Relaxed point defects in CoAs3 (Im-3)

Each is one defect in a periodic cell, named by the atoms that it adds and removes. Nearby atoms may have rearranged, and its site needn't be the most stable one. Unless it was free, the lattice is the bulk crystal's, which may come from another functional.

One interstitial Ag atom (AgAs48Co16, charge +3), loosely relaxed in r2SCAN:
65
Lattice="-8.2001 -8.2001 0 -8.2001 0 -8.2001 0 -8.2001 -8.2001" pbc="T T T"
As -12.302 -13.519 -15.104
As -12.308 -11.042 -15.127
Co -14.357 -14.337 -14.354
Co -10.237 -10.234 -14.372
As -8.204 -6.946 -13.569
As -15.112 -12.284 -13.537
As -9.485 -12.303 -13.543
As -8.206 -9.423 -13.529
As -13.539 -15.082 -12.309
As -11.072 -15.09 -12.313
As -13.543 -9.461 -12.296
As -11.067 -9.463 -12.293
As -15.129 -12.293 -11.067
As -9.485 -12.28 -11.073
As -8.203 -9.424 -10.962
As -8.202 -6.947 -11.005
Co -10.251 -14.338 -10.256
Co -10.255 -10.237 -10.257
Co -6.15 -10.236 -10.259
Co -10.252 -6.151 -10.254
Co -6.153 -6.151 -10.252
Co -14.383 -10.221 -10.228
As -12.31 -13.526 -9.487
As -12.302 -11.043 -9.491
As -13.536 -8.165 -9.434
As -10.978 -8.197 -9.44
As -5.412 -8.197 -9.44
As -2.852 -8.174 -9.433
Ag -8.087 -0.529 -8.28
As -9.439 -13.566 -8.199
As -6.966 -13.559 -8.198
As -9.44 -10.994 -8.215
As -6.965 -10.989 -8.215
As -9.446 -5.49 -8.196
As -6.967 -5.507 -8.196
As -6.95 -2.968 -8.205
As -9.454 -2.943 -8.205
As -13.543 -8.16 -6.97
As -10.977 -8.196 -6.963
As -5.413 -8.196 -6.964
As -2.846 -8.17 -6.971
As -4.106 -5.319 -6.907
As -4.097 -2.842 -6.93
Co -10.248 -10.237 -6.155
Co -6.154 -10.237 -6.154
Co -10.258 -6.148 -6.153
Co -6.149 -6.149 -6.155
Co -2.05 -6.139 -6.155
Co -6.172 -2.028 -6.18
As -8.201 -9.427 -5.453
As -8.203 -6.949 -5.426
As -6.927 -4.101 -5.344
As -1.294 -4.088 -5.338
As -5.335 -6.889 -4.113
As -2.869 -6.885 -4.11
As -5.342 -1.258 -4.096
As -2.867 -1.264 -4.099
As -8.208 -9.418 -2.897
As -8.205 -6.935 -2.873
As -6.923 -4.076 -2.873
As -1.282 -4.093 -2.87
Co -6.155 -6.135 -2.056
Co -2.031 -2.029 -2.036
As -4.095 -5.325 -1.285
As -4.106 -2.845 -1.291

One interstitial Ag atom (AgAs48Co16, charge +2, atomic moments summing to 0.8 μB), loosely relaxed in r2SCAN:
65
Lattice="-8.2001 -8.2001 0 -8.2001 0 -8.2001 0 -8.2001 -8.2001" pbc="T T T"
As -12.301 -13.524 -15.104
As -12.307 -11.05 -15.119
Co -14.352 -14.34 -14.354
Co -10.245 -10.24 -14.362
As -8.203 -6.947 -13.582
As -15.11 -12.289 -13.537
As -9.492 -12.298 -13.539
As -8.207 -9.428 -13.549
As -13.538 -15.092 -12.31
As -11.069 -15.095 -12.313
As -13.541 -9.476 -12.295
As -11.069 -9.477 -12.294
As -15.119 -12.293 -11.068
As -9.492 -12.286 -11.071
As -8.202 -9.428 -10.977
As -8.202 -6.949 -11.006
Co -10.25 -14.341 -10.255
Co -10.252 -10.238 -10.256
Co -6.152 -10.239 -10.256
Co -6.154 -6.15 -10.253
Co -10.251 -6.149 -10.253
Co -14.367 -10.232 -10.24
As -12.306 -13.527 -9.492
As -12.301 -11.05 -9.498
As -13.55 -8.179 -9.437
As -10.98 -8.196 -9.441
As -5.411 -8.197 -9.441
As -2.839 -8.184 -9.437
Ag -8.099 -0.417 -8.294
As -9.441 -13.57 -8.195
As -6.965 -13.568 -8.194
As -9.441 -10.993 -8.215
As -6.965 -10.99 -8.214
As -9.445 -5.458 -8.196
As -6.964 -5.472 -8.196
As -9.453 -2.894 -8.209
As -6.955 -2.913 -8.209
As -13.559 -8.175 -6.967
As -10.985 -8.195 -6.965
As -5.408 -8.197 -6.965
As -2.832 -8.179 -6.968
As -4.103 -5.324 -6.906
As -4.101 -2.849 -6.921
Co -10.25 -10.238 -6.157
Co -6.156 -10.239 -6.155
Co -10.253 -6.148 -6.155
Co -6.15 -6.149 -6.155
Co -2.052 -6.14 -6.154
Co -6.166 -2.037 -6.166
As -8.203 -9.429 -5.442
As -8.202 -6.95 -5.422
As -6.917 -4.099 -5.339
As -1.296 -4.089 -5.338
As -5.336 -6.895 -4.114
As -2.868 -6.892 -4.111
As -5.34 -1.275 -4.096
As -2.868 -1.277 -4.098
As -8.207 -9.425 -2.869
As -8.205 -6.939 -2.859
As -6.914 -4.086 -2.871
As -1.29 -4.092 -2.87
Co -6.155 -6.142 -2.055
Co -2.044 -2.036 -2.046
As -4.1 -5.326 -1.29
As -4.105 -2.851 -1.298

One interstitial Ag atom (AgAs96Co32, charge +1), relaxed in r2SCAN:
129
Lattice="8.2001 8.2001 -8.2001 8.2001 8.2001 8.2001 8.2001 -8.2001 -8.2001" pbc="T T T"
As 16.4 1.241 -13.598
As 13.536 -1.299 -12.302
As 13.535 1.299 -12.3
As 15.101 4.099 -11.063
As 17.699 4.099 -11.063
As 16.401 1.242 -11.006
Co 14.354 2.049 -10.251
Co 10.248 -2.046 -10.248
Co 10.249 2.048 -10.248
Co 14.351 6.149 -10.248
Co 18.449 6.15 -10.248
As 12.303 -2.859 -9.499
As 12.303 2.859 -9.499
As 12.301 5.339 -9.5
As 20.499 5.339 -9.5
As 11.037 0.002 -9.441
As 13.632 0 -9.44
As 9.438 -5.435 -8.201
As 9.44 -2.837 -8.201
Ag 8.225 -0.061 -8.194
As 9.439 2.826 -8.2
As 15.164 2.801 -8.201
As 17.637 2.801 -8.201
As 9.438 5.426 -8.199
As 15.163 5.393 -8.2
As 17.639 5.394 -8.2
As 11.036 0.001 -6.959
As 13.632 0 -6.96
As 11.007 8.199 -6.961
As 13.599 8.2 -6.962
As 19.202 8.199 -6.962
As 21.794 8.199 -6.961
As 12.303 -2.859 -6.9
As 12.303 2.859 -6.901
As 12.302 5.34 -6.9
As 20.499 5.34 -6.901
Co 6.153 -2.048 -6.154
Co 10.248 -2.048 -6.155
Co 10.249 2.047 -6.15
Co 14.352 6.148 -6.153
Co 18.449 6.148 -6.153
Co 10.253 6.152 -6.151
Co 22.548 6.152 -6.152
Co 10.252 10.246 -6.152
Co 22.549 10.246 -6.151
Co 6.151 2.048 -6.149
Co 14.354 2.049 -6.148
As 8.2 -1.244 -5.367
As 8.2 1.245 -5.366
As 16.401 1.241 -5.393
As 8.2 6.957 -5.401
As 16.401 6.958 -5.432
As 16.401 9.442 -5.427
As 6.902 -4.102 -5.338
As 9.499 -4.103 -5.338
As 6.902 4.103 -5.338
As 9.499 4.103 -5.338
As 15.102 4.099 -5.336
As 17.7 4.099 -5.336
As 5.337 -1.299 -4.1
As 11.063 -1.299 -4.1
As 13.535 -1.3 -4.1
As 5.337 1.297 -4.095
As 11.064 1.298 -4.096
As 13.536 1.298 -4.099
As 11.065 6.901 -4.101
As 13.537 6.903 -4.104
As 19.264 6.903 -4.104
As 11.066 9.499 -4.1
As 13.537 9.499 -4.1
As 19.264 9.499 -4.101
As 6.901 4.1 -2.863
As 9.499 4.101 -2.863
As 15.102 4.096 -2.861
As 17.699 4.097 -2.861
As 15.101 12.302 -2.862
As 17.699 12.302 -2.862
As 8.2 -1.241 -2.77
As 8.2 1.243 -2.77
As 16.4 1.242 -2.8
As 8.201 6.958 -2.807
As 16.4 6.957 -2.835
As 16.4 9.446 -2.829
Co 6.153 6.151 -2.052
Co 10.248 6.151 -2.051
Co 10.248 10.249 -2.052
Co 2.052 -2.048 -2.048
Co 14.349 -2.048 -2.049
Co 2.053 2.046 -2.049
Co 14.348 2.046 -2.049
Co 6.152 2.051 -2.046
Co 10.249 2.052 -2.047
Co 14.352 6.152 -2.049
Co 14.352 10.249 -2.047
As 4.102 2.86 -1.299
As 12.299 2.86 -1.299
As 12.298 5.341 -1.299
As 12.297 11.059 -1.3
As 2.807 -0.001 -1.239
As 5.399 0 -1.237
As 11.002 0 -1.238
As 13.594 -0.001 -1.239
As 10.973 8.2 -1.24
As 13.569 8.201 -1.24
As 6.962 2.806 0.001
As 9.438 2.806 0
As 15.162 2.766 -0.001
As 6.964 5.398 0.001
As 9.437 5.399 0.001
As 15.16 5.364 -0.001
As 15.161 11.026 0.001
As 15.162 13.625 0
As 10.973 8.2 1.24
As 13.568 8.201 1.241
As 4.101 2.86 1.3
As 12.299 2.86 1.3
As 12.298 5.341 1.3
As 12.297 11.059 1.299
Co 6.151 2.05 2.049
Co 10.25 2.05 2.048
Co 6.154 6.151 2.052
Co 10.248 6.151 2.052
Co 10.247 10.248 2.052
As 8.201 6.957 2.806
As 6.902 4.101 2.863
As 9.5 4.101 2.863
As 11.066 6.9 4.1
As 11.065 9.498 4.101
As 8.2 6.958 5.399
